Relaxed structures from a DFT study of AlH2(CH3) adsorbed on Al/Ir-terminated IrAl(110)

They can include metastable forms and reference structures, such as a clean host or a free molecule. Learned potentials proposed many of the starting structures, and made any amorphous part.

A slab (Al33CH5Ir32), relaxed in rev-vdW-DF2 with the first 32 atoms held:
71
Lattice="10.4141 0 0 -3.4714 9.8185 0 0 0 25" pbc="T T F"
Ir 0.868 1.227 6
Al 3.471 1.227 6
Ir 6.075 1.227 6
Al 8.678 1.227 6
Al 0 3.682 6
Ir 2.603 3.682 6
Al 5.207 3.682 6
Ir 7.81 3.682 6
Ir -0.868 6.136 6
Al 1.736 6.136 6
Ir 4.339 6.136 6
Al 6.943 6.136 6
Al -1.736 8.591 6
Ir 0.868 8.591 6
Al 3.471 8.591 6
Ir 6.075 8.591 6
Al 0 0 8.126
Ir 2.603 0 8.126
Al 5.207 0 8.126
Ir 7.81 0 8.126
Ir -0.868 2.455 8.126
Al 1.736 2.455 8.126
Ir 4.339 2.455 8.126
Al 6.943 2.455 8.126
Al -1.736 4.909 8.126
Ir 0.868 4.909 8.126
Al 3.471 4.909 8.126
Ir 6.075 4.909 8.126
Ir -2.603 7.364 8.126
Al 0 7.364 8.126
Ir 2.603 7.364 8.126
Al 5.207 7.364 8.126
Ir 6.08 1.222 10.197
Ir 0.832 1.252 10.217
Ir 2.602 3.689 10.198
Ir 7.848 3.666 10.234
Ir -0.859 6.126 10.215
Ir 4.34 6.136 10.194
Ir 0.87 8.588 10.198
Ir 6.068 8.595 10.193
Al 3.467 1.225 10.274
Al 8.668 1.214 10.28
Al 0.006 3.695 10.309
Al 5.211 3.675 10.255
Al 1.744 6.147 10.253
Al 6.946 6.132 10.277
Al -1.735 8.596 10.253
Al 3.466 8.581 10.268
Ir 4.364 2.451 12.272
Ir 0.897 4.901 12.333
Ir 6.051 4.882 12.261
Ir 2.6 7.34 12.275
Ir -2.597 7.398 12.258
Ir -0.865 9.79 12.269
Ir 4.321 9.781 12.274
Ir -0.836 2.394 12.426
Al 1.8 2.428 12.463
Al 6.952 2.449 12.474
Al -0.003 7.332 12.539
Al 5.213 7.337 12.494
Al -3.46 9.802 12.52
Al 1.721 9.802 12.513
Al 3.465 4.886 12.559
Al 8.599 4.994 12.665
H 9.194 2.292 14.02
Al -0.118 3.989 14.407
H -1.629 4.856 14.434
H 1.346 2.885 16.185
C 0.494 3.582 16.218
H 0.825 4.494 16.736
H -0.304 3.118 16.816

A slab (Al33CH5Ir32), relaxed in rev-vdW-DF2 with the first 32 atoms held:
71
Lattice="10.4141 0 0 -3.4714 9.8185 0 0 0 25" pbc="T T F"
Ir 0.868 1.227 6
Al 3.471 1.227 6
Ir 6.075 1.227 6
Al 8.678 1.227 6
Al 0 3.682 6
Ir 2.603 3.682 6
Al 5.207 3.682 6
Ir 7.81 3.682 6
Ir -0.868 6.136 6
Al 1.736 6.136 6
Ir 4.339 6.136 6
Al 6.943 6.136 6
Al -1.736 8.591 6
Ir 0.868 8.591 6
Al 3.471 8.591 6
Ir 6.075 8.591 6
Al 0 0 8.126
Ir 2.603 0 8.126
Al 5.207 0 8.126
Ir 7.81 0 8.126
Ir -0.868 2.455 8.126
Al 1.736 2.455 8.126
Ir 4.339 2.455 8.126
Al 6.943 2.455 8.126
Al -1.736 4.909 8.126
Ir 0.868 4.909 8.126
Al 3.471 4.909 8.126
Ir 6.075 4.909 8.126
Ir -2.603 7.364 8.126
Al 0 7.364 8.126
Ir 2.603 7.364 8.126
Al 5.207 7.364 8.126
Ir 6.081 1.222 10.193
Ir 0.841 1.258 10.234
Ir 2.591 3.686 10.215
Ir 7.846 3.656 10.218
Ir -0.86 6.138 10.198
Ir 4.336 6.138 10.198
Ir 0.867 8.591 10.194
Ir 6.068 8.595 10.197
Al 3.466 1.229 10.277
Al 8.67 1.213 10.281
Al 0.011 3.692 10.308
Al 5.211 3.684 10.253
Al 1.743 6.148 10.253
Al 6.943 6.132 10.274
Al -1.743 8.592 10.255
Al 3.464 8.584 10.268
Ir 4.37 2.473 12.258
Ir 0.851 4.934 12.332
Ir 6.048 4.902 12.269
Ir 2.583 7.352 12.275
Ir 7.799 7.386 12.272
Ir -0.885 9.786 12.261
Ir 4.31 9.789 12.274
Ir 9.478 2.466 12.427
Al 10.406 0.007 12.474
Al 6.924 2.46 12.52
Al 3.442 4.895 12.539
Al 8.632 4.961 12.463
Al 5.197 7.344 12.513
Al 1.709 9.815 12.494
Al -0.02 7.35 12.559
Al 1.842 2.408 12.663
H 9.51 2.073 14.022
H 1.652 2.535 14.432
Al 0.332 3.674 14.407
C -0.245 4.121 16.22
H -1.172 4.715 16.192
H 0.521 4.716 16.739
H -0.437 3.216 16.815

A slab (Al33CH5Ir32), relaxed in rev-vdW-DF2 with the first 32 atoms held:
71
Lattice="10.4141 0 0 -3.4714 9.8185 0 0 0 25" pbc="T T F"
Ir 0.868 1.227 6
Al 3.471 1.227 6
Ir 6.075 1.227 6
Al 8.678 1.227 6
Al 0 3.682 6
Ir 2.603 3.682 6
Al 5.207 3.682 6
Ir 7.81 3.682 6
Ir -0.868 6.136 6
Al 1.736 6.136 6
Ir 4.339 6.136 6
Al 6.943 6.136 6
Al -1.736 8.591 6
Ir 0.868 8.591 6
Al 3.471 8.591 6
Ir 6.075 8.591 6
Al 0 0 8.126
Ir 2.603 0 8.126
Al 5.207 0 8.126
Ir 7.81 0 8.126
Ir -0.868 2.455 8.126
Al 1.736 2.455 8.126
Ir 4.339 2.455 8.126
Al 6.943 2.455 8.126
Al -1.736 4.909 8.126
Ir 0.868 4.909 8.126
Al 3.471 4.909 8.126
Ir 6.075 4.909 8.126
Ir -2.603 7.364 8.126
Al 0 7.364 8.126
Ir 2.603 7.364 8.126
Al 5.207 7.364 8.126
Ir 0.866 1.23 10.199
Ir 6.031 1.252 10.226
Ir 2.647 3.648 10.237
Ir 7.772 3.715 10.226
Ir -0.875 6.142 10.194
Ir 4.385 6.107 10.237
Ir 0.86 8.596 10.194
Ir 6.071 8.592 10.199
Al 3.45 1.206 10.282
Al 8.677 1.228 10.271
Al 0.001 3.683 10.261
Al 5.209 3.68 10.298
Al 1.733 6.138 10.27
Al 6.955 6.164 10.282
Al -1.741 8.595 10.259
Al 3.47 8.59 10.261
Ir -0.87 2.476 12.27
Ir 0.833 4.913 12.272
Ir -2.591 7.412 12.283
Ir 2.588 7.395 12.272
Ir -0.91 9.791 12.284
Ir 4.318 9.814 12.27
Al 6.997 2.417 12.399
Al 3.37 4.981 12.403
Ir 4.284 2.448 12.473
Al 1.685 2.452 12.52
Al -1.716 4.933 12.473
Ir 6.062 4.963 12.473
Al 5.193 7.413 12.52
Al 1.72 9.791 12.473
Al 10.378 0.026 12.551
Al 0.003 7.362 12.552
H 4.468 1.818 13.978
H 6.712 5.006 13.981
Al 5.019 3.814 14.378
C 5.024 3.815 16.321
H 4.125 3.328 16.725
H 5.903 3.267 16.697
H 5.075 4.84 16.718

A slab (Al33CH5Ir32), relaxed in rev-vdW-DF2 with the first 32 atoms held:
71
Lattice="10.4141 0 0 -3.4714 9.8185 0 0 0 25" pbc="T T F"
Ir 0.868 1.227 6
Al 3.471 1.227 6
Ir 6.075 1.227 6
Al 8.678 1.227 6
Al 0 3.682 6
Ir 2.603 3.682 6
Al 5.207 3.682 6
Ir 7.81 3.682 6
Ir -0.868 6.136 6
Al 1.736 6.136 6
Ir 4.339 6.136 6
Al 6.943 6.136 6
Al -1.736 8.591 6
Ir 0.868 8.591 6
Al 3.471 8.591 6
Ir 6.075 8.591 6
Al 0 0 8.126
Ir 2.603 0 8.126
Al 5.207 0 8.126
Ir 7.81 0 8.126
Ir -0.868 2.455 8.126
Al 1.736 2.455 8.126
Ir 4.339 2.455 8.126
Al 6.943 2.455 8.126
Al -1.736 4.909 8.126
Ir 0.868 4.909 8.126
Al 3.471 4.909 8.126
Ir 6.075 4.909 8.126
Ir -2.603 7.364 8.126
Al 0 7.364 8.126
Ir 2.603 7.364 8.126
Al 5.207 7.364 8.126
Ir 0.912 1.202 10.226
Ir 6.077 1.224 10.199
Ir 2.611 3.677 10.194
Ir 7.814 3.681 10.199
Ir 4.346 6.131 10.194
Ir -0.914 6.166 10.237
Ir 0.825 8.625 10.237
Ir 6.113 8.558 10.226
Al 3.493 1.248 10.282
Al 8.68 1.226 10.271
Al 0.001 3.683 10.261
Al 5.213 3.678 10.259
Al 1.738 6.135 10.27
Al 6.93 6.109 10.282
Al -1.738 8.593 10.298
Al 3.47 8.59 10.261
Ir -0.847 2.459 12.27
Ir 4.381 2.482 12.284
Ir 0.883 4.878 12.272
Ir 6.063 4.861 12.284
Ir 2.638 7.36 12.272
Ir 4.342 9.797 12.27
Al 10.36 0.038 12.4
Al 0.1 7.293 12.404
Ir 2.659 0.007 12.473
Al 5.258 0.003 12.52
Al 1.751 2.482 12.473
Al 8.693 4.86 12.52
Al 5.186 7.34 12.473
Ir 7.822 7.309 12.473
Al 6.979 2.429 12.551
Al 3.468 4.911 12.552
H 2.481 0.636 13.979
H 7.171 7.267 13.98
Al -1.551 8.461 14.377
C -1.559 8.466 16.32
H -1.657 7.448 16.724
H -0.641 8.915 16.725
H -2.413 9.056 16.69

A slab (Al33CH5Ir32), relaxed in rev-vdW-DF2 with the first 32 atoms held:
71
Lattice="10.4141 0 0 -3.4714 9.8185 0 0 0 25" pbc="T T F"
Ir 0.868 1.227 6
Al 3.471 1.227 6
Ir 6.075 1.227 6
Al 8.678 1.227 6
Al 0 3.682 6
Ir 2.603 3.682 6
Al 5.207 3.682 6
Ir 7.81 3.682 6
Ir -0.868 6.136 6
Al 1.736 6.136 6
Ir 4.339 6.136 6
Al 6.943 6.136 6
Al -1.736 8.591 6
Ir 0.868 8.591 6
Al 3.471 8.591 6
Ir 6.075 8.591 6
Al 0 0 8.126
Ir 2.603 0 8.126
Al 5.207 0 8.126
Ir 7.81 0 8.126
Ir -0.868 2.455 8.126
Al 1.736 2.455 8.126
Ir 4.339 2.455 8.126
Al 6.943 2.455 8.126
Al -1.736 4.909 8.126
Ir 0.868 4.909 8.126
Al 3.471 4.909 8.126
Ir 6.075 4.909 8.126
Ir -2.603 7.364 8.126
Al 0 7.364 8.126
Ir 2.603 7.364 8.126
Al 5.207 7.364 8.126
Ir 0.87 1.224 10.199
Ir 6.119 1.202 10.226
Ir 2.607 3.681 10.199
Ir 7.818 3.677 10.194
Ir -0.861 6.131 10.194
Ir 4.293 6.166 10.237
Ir 0.906 8.558 10.226
Ir 6.032 8.625 10.237
Al 3.473 1.226 10.271
Al 8.7 1.248 10.282
Al 0.006 3.678 10.259
Al 5.208 3.683 10.261
Al 1.723 6.109 10.282
Al 6.945 6.135 10.27
Al -1.737 8.59 10.261
Al 3.469 8.593 10.298
Ir -0.826 2.482 12.284
Ir 4.36 2.46 12.27
Ir 0.855 4.861 12.284
Ir 6.09 4.879 12.272
Ir -2.57 7.36 12.272
Ir -0.865 9.797 12.271
Al 5.152 0.039 12.399
Al 5.307 7.293 12.405
Al 0.051 0.003 12.52
Ir 7.866 0.007 12.473
Al 6.958 2.482 12.473
Al 3.486 4.861 12.52
Al -0.021 7.34 12.473
Ir 2.615 7.31 12.473
Al 1.772 2.429 12.551
Al 8.675 4.911 12.552
H 7.692 0.635 13.98
H 1.961 7.267 13.979
Al 3.652 8.463 14.377
C 3.639 8.481 16.32
H 3.437 7.482 16.733
H 4.598 8.838 16.723
H 2.852 9.162 16.683
